Relaxed structures: P6/mmm AlB2(0001) on R3m InSe(0001)

7 cells of AlB2(0001) on 4 of InSe(0001), with [1-540] along [1-210]; the film is strained by +1.7% and +1.7% in the plane and +0.1% along its normal. The learned potential PET-MAD placed the film on the substrate, for up to three pairs of terminations. DFT then relaxed up to 6 Å on each side of the interface, with the rest of the substrate held and the rest of the film rigid, and the same atoms of each slab alone.

The interface (28 Al, 56 B, 24 In and 24 Se atoms), relaxed in r2SCAN+rVV10:
132
Lattice="8.044 0 0 -4.022 6.9663 0 0 0 50.4" pbc="T T F"
Se 0.005 0.006 6.83
Se 4.027 0.006 6.83
Se -2.006 3.489 6.83
Se 2.016 3.489 6.83
In 0.005 2.328 8.104
In 4.027 2.328 8.104
In -2.006 5.812 8.104
In 2.016 5.812 8.104
In 0 2.322 10.899
In 4.022 2.322 10.899
In -2.011 5.805 10.899
In 2.011 5.805 10.899
Se 0 0 12.169
Se 4.022 0 12.169
Se -2.011 3.483 12.169
Se 2.011 3.483 12.169
Se 0 2.322 15.274
Se 4.022 2.322 15.274
Se -2.011 5.805 15.274
Se 2.011 5.805 15.274
In 2.011 1.161 16.544
In 6.033 1.161 16.544
In 0 4.644 16.544
In 4.022 4.644 16.544
In 2.011 1.161 19.331
In 6.033 1.161 19.331
In 0 4.644 19.331
In 4.022 4.644 19.331
Se 0 2.322 20.602
Se 4.022 2.322 20.602
Se -2.011 5.805 20.602
Se 2.011 5.805 20.602
Se 2.011 1.161 23.706
Se 6.033 1.161 23.706
Se 0 4.644 23.706
Se 4.022 4.644 23.706
In -0.001 0.001 24.962
In 4.021 0.001 24.961
In 2.01 3.484 24.962
In 6.031 3.484 24.963
In 4.008 0.009 27.736
In 8.027 0.009 27.738
In 1.991 3.49 27.736
In 6.02 3.498 27.738
Se 2 1.166 29.012
Se 6.02 1.177 29.015
Se 4.003 4.648 29.013
Se -0.012 4.655 29.013
Al 5.858 1.959 32.226
Al 3.522 3.802 32.236
Al 3.054 0.887 32.262
Al 0.689 2.864 32.29
Al -1.644 4.884 32.304
Al 1.303 5.899 32.31
Al -3.915 6.867 32.319
B 6.437 0.232 34.073
B 4.712 0.565 34.074
B 1.266 1.226 34.064
B -0.46 1.561 34.078
B 4.139 2.223 34.078
B 2.415 2.557 34.077
B -1.032 3.217 34.079
B 5.288 3.55 34.074
B 1.844 4.213 34.075
B 0.117 4.546 34.054
B 4.715 5.209 34.068
B 2.99 5.541 34.075
B -0.457 6.205 34.075
B -2.182 6.535 34.08
Al 2.993 0.895 35.664
Al 5.863 1.895 35.662
Al 0.692 2.887 35.666
Al 3.562 3.88 35.661
Al -1.608 4.878 35.666
Al 1.267 5.873 35.665
Al -3.904 6.867 35.668
B 6.437 0.233 37.34
B 4.714 0.564 37.34
B 1.266 1.228 37.34
B -0.458 1.56 37.34
B 4.139 2.223 37.34
B 2.415 2.555 37.34
B -1.032 3.218 37.34
B 5.288 3.55 37.34
B 1.841 4.213 37.34
B 0.117 4.545 37.34
B 4.714 5.208 37.34
B 2.99 5.54 37.34
B -0.458 6.204 37.34
B -2.181 6.535 37.34
Al 2.99 0.896 38.975
Al 5.863 1.891 38.975
Al 0.692 2.886 38.975
Al 3.564 3.882 38.975
Al -1.607 4.877 38.975
Al 1.266 5.872 38.975
Al -3.905 6.867 38.975
B 6.448 0.232 40.576
B 4.724 0.564 40.575
B 1.277 1.227 40.576
B -0.447 1.559 40.575
B 4.15 2.222 40.576
B 2.425 2.554 40.575
B -1.021 3.217 40.576
B 5.298 3.549 40.575
B 1.851 4.212 40.576
B 0.127 4.544 40.575
B 4.724 5.207 40.576
B 3 5.54 40.575
B -0.447 6.203 40.576
B -2.171 6.535 40.575
Al 3.004 0.907 42.327
Al 5.877 1.902 42.327
Al 0.706 2.897 42.327
Al 3.579 3.892 42.327
Al -1.593 4.887 42.327
Al 1.28 5.883 42.327
Al -3.891 6.878 42.327
B 6.453 0.244 43.82
B 4.73 0.576 43.82
B 1.282 1.239 43.82
B -0.441 1.571 43.82
B 4.155 2.234 43.82
B 2.431 2.567 43.82
B -1.017 3.229 43.82
B 5.304 3.562 43.82
B 1.856 4.225 43.82
B 0.133 4.557 43.82
B 4.729 5.22 43.82
B 3.006 5.552 43.82
B -0.442 6.215 43.82
B -2.165 6.547 43.82

The strained slab of P6/mmm AlB2(0001) alone (28 Al and 56 B atoms), relaxed in r2SCAN+rVV10:
84
Lattice="8.044 0 0 -4.022 6.9663 0 0 0 25.6" pbc="T T F"
Al 2.988 0.896 6.997
Al 5.863 1.89 6.998
Al 0.694 2.885 6.997
Al 3.564 3.881 6.997
Al -1.608 4.876 6.998
Al 1.268 5.87 6.998
Al -3.904 6.866 6.996
B 6.435 0.23 8.784
B 4.71 0.562 8.783
B 1.264 1.225 8.784
B -0.461 1.558 8.784
B 4.137 2.22 8.784
B 2.412 2.553 8.784
B -1.034 3.215 8.783
B 5.285 3.548 8.784
B 1.839 4.21 8.784
B 0.114 4.543 8.784
B 4.712 5.206 8.784
B 2.986 5.538 8.784
B -0.459 6.201 8.783
B -2.185 6.534 8.784
Al 2.986 0.894 10.376
Al 5.859 1.889 10.376
Al 0.688 2.884 10.376
Al 3.56 3.879 10.376
Al -1.611 4.874 10.376
Al 1.262 5.87 10.376
Al -3.909 6.865 10.376
B 6.432 0.229 12.048
B 4.709 0.56 12.048
B 1.261 1.224 12.048
B -0.463 1.555 12.048
B 4.134 2.219 12.048
B 2.41 2.551 12.048
B -1.037 3.214 12.048
B 5.283 3.546 12.048
B 1.836 4.209 12.048
B 0.112 4.541 12.048
B 4.709 5.204 12.048
B 2.985 5.536 12.048
B -0.463 6.2 12.048
B -2.186 6.531 12.048
Al 2.985 0.892 13.683
Al 5.858 1.887 13.683
Al 0.687 2.882 13.683
Al 3.559 3.877 13.683
Al -1.612 4.873 13.683
Al 1.261 5.868 13.683
Al -3.91 6.863 13.683
B 6.443 0.227 15.284
B 4.719 0.56 15.283
B 1.272 1.223 15.284
B -0.452 1.555 15.283
B 4.145 2.218 15.284
B 2.42 2.55 15.283
B -1.026 3.213 15.284
B 5.293 3.545 15.283
B 1.846 4.208 15.284
B 0.122 4.54 15.283
B 4.719 5.203 15.284
B 2.995 5.535 15.283
B -0.452 6.199 15.284
B -2.176 6.531 15.283
Al 2.999 0.902 17.035
Al 5.872 1.898 17.035
Al 0.701 2.893 17.035
Al 3.574 3.888 17.035
Al -1.598 4.883 17.035
Al 1.275 5.878 17.035
Al -3.896 6.874 17.035
B 6.448 0.24 18.528
B 4.725 0.572 18.528
B 1.277 1.235 18.528
B -0.446 1.567 18.528
B 4.15 2.23 18.528
B 2.426 2.562 18.528
B -1.022 3.225 18.528
B 5.299 3.558 18.528
B 1.851 4.221 18.528
B 0.128 4.553 18.528
B 4.724 5.216 18.528
B 3.001 5.548 18.528
B -0.447 6.211 18.528
B -2.17 6.543 18.528

The interface (28 Al, 56 B, 24 In and 24 Se atoms), relaxed in r2SCAN+rVV10:
132
Lattice="8.044 0 0 -4.022 6.9663 0 0 0 50.4" pbc="T T F"
Se 0.005 0.006 6.708
Se 4.027 0.006 6.708
Se -2.006 3.489 6.708
Se 2.016 3.489 6.708
In 0.005 2.328 7.981
In 4.027 2.328 7.981
In -2.006 5.812 7.981
In 2.016 5.812 7.981
In 0 2.322 10.776
In 4.022 2.322 10.776
In -2.011 5.805 10.776
In 2.011 5.805 10.776
Se 0 0 12.047
Se 4.022 0 12.047
Se -2.011 3.483 12.047
Se 2.011 3.483 12.047
Se 0 2.322 15.151
Se 4.022 2.322 15.151
Se -2.011 5.805 15.151
Se 2.011 5.805 15.151
In 2.011 1.161 16.421
In 6.033 1.161 16.421
In 0 4.644 16.421
In 4.022 4.644 16.421
In 2.011 1.161 19.209
In 6.033 1.161 19.209
In 0 4.644 19.209
In 4.022 4.644 19.209
Se 0 2.322 20.479
Se 4.022 2.322 20.479
Se -2.011 5.805 20.479
Se 2.011 5.805 20.479
Se 2.011 1.161 23.584
Se 6.033 1.161 23.584
Se 0 4.644 23.584
Se 4.022 4.644 23.584
In 4.02 0.001 24.851
In 8.042 0.001 24.852
In 2.01 3.485 24.853
In 6.031 3.484 24.854
In 2.014 3.488 27.64
In 6.031 3.485 27.641
In -0.002 6.964 27.635
In 4.019 6.964 27.64
Se 2.012 1.16 28.896
Se 6.031 1.159 28.898
Se 0.002 4.644 28.902
Se 4.025 4.645 28.908
B 3.833 0.396 32.248
B 2.153 0.774 32.247
B 6.706 1.392 32.247
B 5.024 1.771 32.248
B 4.406 3.381 32.246
B 2.725 3.759 32.247
B -0.766 4.376 32.245
B -2.444 4.755 32.247
B 2.109 5.373 32.243
B 0.43 5.752 32.246
B -3.063 6.367 32.247
B 3.302 6.745 32.248
B 1.533 2.389 32.251
B -0.146 2.764 32.252
Al 5.579 0.085 33.698
Al 0.407 1.079 33.7
Al 3.28 2.075 33.699
Al 6.152 3.07 33.7
Al 0.982 4.066 33.698
Al 3.854 5.061 33.696
Al -1.316 6.056 33.699
B 3.85 0.368 35.493
B 2.125 0.699 35.491
B 6.723 1.363 35.491
B 4.997 1.694 35.492
B 1.551 2.358 35.492
B -0.173 2.689 35.493
B 4.424 3.353 35.492
B 2.7 3.684 35.491
B -0.747 4.348 35.491
B -2.472 4.679 35.491
B 2.126 5.344 35.491
B 0.401 5.675 35.491
B -3.045 6.338 35.492
B 3.275 6.67 35.492
Al 5.571 0.03 37.084
Al 0.4 1.025 37.084
Al 3.273 2.02 37.084
Al 6.146 3.015 37.084
Al 0.974 4.011 37.084
Al 3.847 5.006 37.084
Al -1.324 6.001 37.084
B 3.847 0.361 38.718
B 2.124 0.693 38.718
B 6.72 1.357 38.718
B 4.996 1.688 38.718
B 1.549 2.352 38.718
B -0.175 2.684 38.718
B 4.422 3.347 38.718
B 2.698 3.679 38.718
B -0.749 4.342 38.718
B -2.473 4.674 38.718
B 2.124 5.338 38.718
B 0.4 5.669 38.718
B -3.048 6.333 38.718
B 3.273 6.664 38.718
Al 5.569 0.033 40.339
Al 0.398 1.028 40.339
Al 3.271 2.023 40.339
Al 6.144 3.019 40.339
Al 0.973 4.014 40.339
Al 3.845 5.009 40.339
Al -1.326 6.004 40.339
B 3.856 0.363 41.939
B 2.131 0.696 41.939
B 6.728 1.358 41.939
B 5.004 1.691 41.939
B 1.557 2.353 41.939
B -0.167 2.687 41.939
B 4.43 3.349 41.939
B 2.706 3.682 41.939
B -0.741 4.344 41.939
B -2.466 4.677 41.939
B 2.132 5.339 41.939
B 0.407 5.672 41.939
B -3.039 6.334 41.939
B 3.28 6.667 41.939
Al 5.581 0.035 43.686
Al 0.41 1.03 43.686
Al 3.283 2.025 43.686
Al 6.156 3.02 43.686
Al 0.985 4.016 43.686
Al 3.858 5.011 43.686
Al -1.314 6.006 43.686

The strained slab of P6/mmm AlB2(0001) alone (28 Al and 56 B atoms), relaxed in r2SCAN+rVV10:
84
Lattice="8.044 0 0 -4.022 6.9663 0 0 0 25.6" pbc="T T F"
B 2.093 0.646 7.041
B 4.966 1.641 7.041
B -0.205 2.636 7.041
B 2.668 3.631 7.041
B -2.503 4.626 7.041
B 0.37 5.622 7.041
B 3.243 6.617 7.041
B 0.367 0.983 7.087
B 3.24 1.978 7.087
B 6.113 2.973 7.087
B 0.942 3.968 7.087
B 3.815 4.963 7.087
B -1.357 5.959 7.087
B 1.516 6.954 7.087
Al 3.815 0.316 8.402
Al 6.688 1.311 8.402
Al 1.517 2.306 8.402
Al 4.39 3.301 8.402
Al -0.781 4.297 8.402
Al 2.092 5.292 8.402
Al -3.079 6.287 8.402
B 2.125 0.716 10.435
B 4.997 1.71 10.435
B -0.174 2.706 10.435
B 2.699 3.701 10.435
B -2.472 4.696 10.435
B 0.401 5.691 10.435
B 3.274 6.686 10.435
B 3.847 0.379 10.505
B 6.72 1.375 10.505
B 1.549 2.37 10.505
B 4.422 3.365 10.505
B -0.75 4.36 10.505
B 2.123 5.355 10.505
B -3.048 6.351 10.505
Al 5.56 0.041 11.969
Al 0.389 1.036 11.969
Al 3.262 2.032 11.969
Al 6.135 3.027 11.969
Al 0.964 4.022 11.969
Al 3.837 5.017 11.969
Al -1.335 6.012 11.969
B 3.837 0.373 13.603
B 2.113 0.705 13.603
B 6.709 1.368 13.603
B 4.986 1.7 13.603
B 1.538 2.363 13.603
B -0.185 2.695 13.603
B 4.411 3.359 13.603
B 2.687 3.69 13.603
B -0.76 4.354 13.603
B -2.484 4.686 13.603
B 2.113 5.349 13.603
B 0.389 5.681 13.603
B -3.058 6.344 13.603
B 3.262 6.676 13.603
Al 5.558 0.045 15.225
Al 0.387 1.04 15.225
Al 3.26 2.035 15.225
Al 6.133 3.03 15.225
Al 0.962 4.025 15.225
Al 3.835 5.021 15.225
Al -1.337 6.016 15.225
B 3.845 0.374 16.824
B 2.12 0.708 16.824
B 6.718 1.37 16.824
B 4.993 1.703 16.824
B 1.547 2.365 16.824
B -0.178 2.698 16.824
B 4.419 3.36 16.824
B 2.695 3.693 16.824
B -0.752 4.355 16.824
B -2.476 4.689 16.824
B 2.121 5.35 16.824
B 0.397 5.684 16.824
B -3.05 6.346 16.824
B 3.269 6.679 16.824
Al 5.57 0.046 18.571
Al 0.399 1.042 18.571
Al 3.272 2.037 18.571
Al 6.145 3.032 18.571
Al 0.974 4.027 18.571
Al 3.847 5.022 18.571
Al -1.325 6.018 18.571
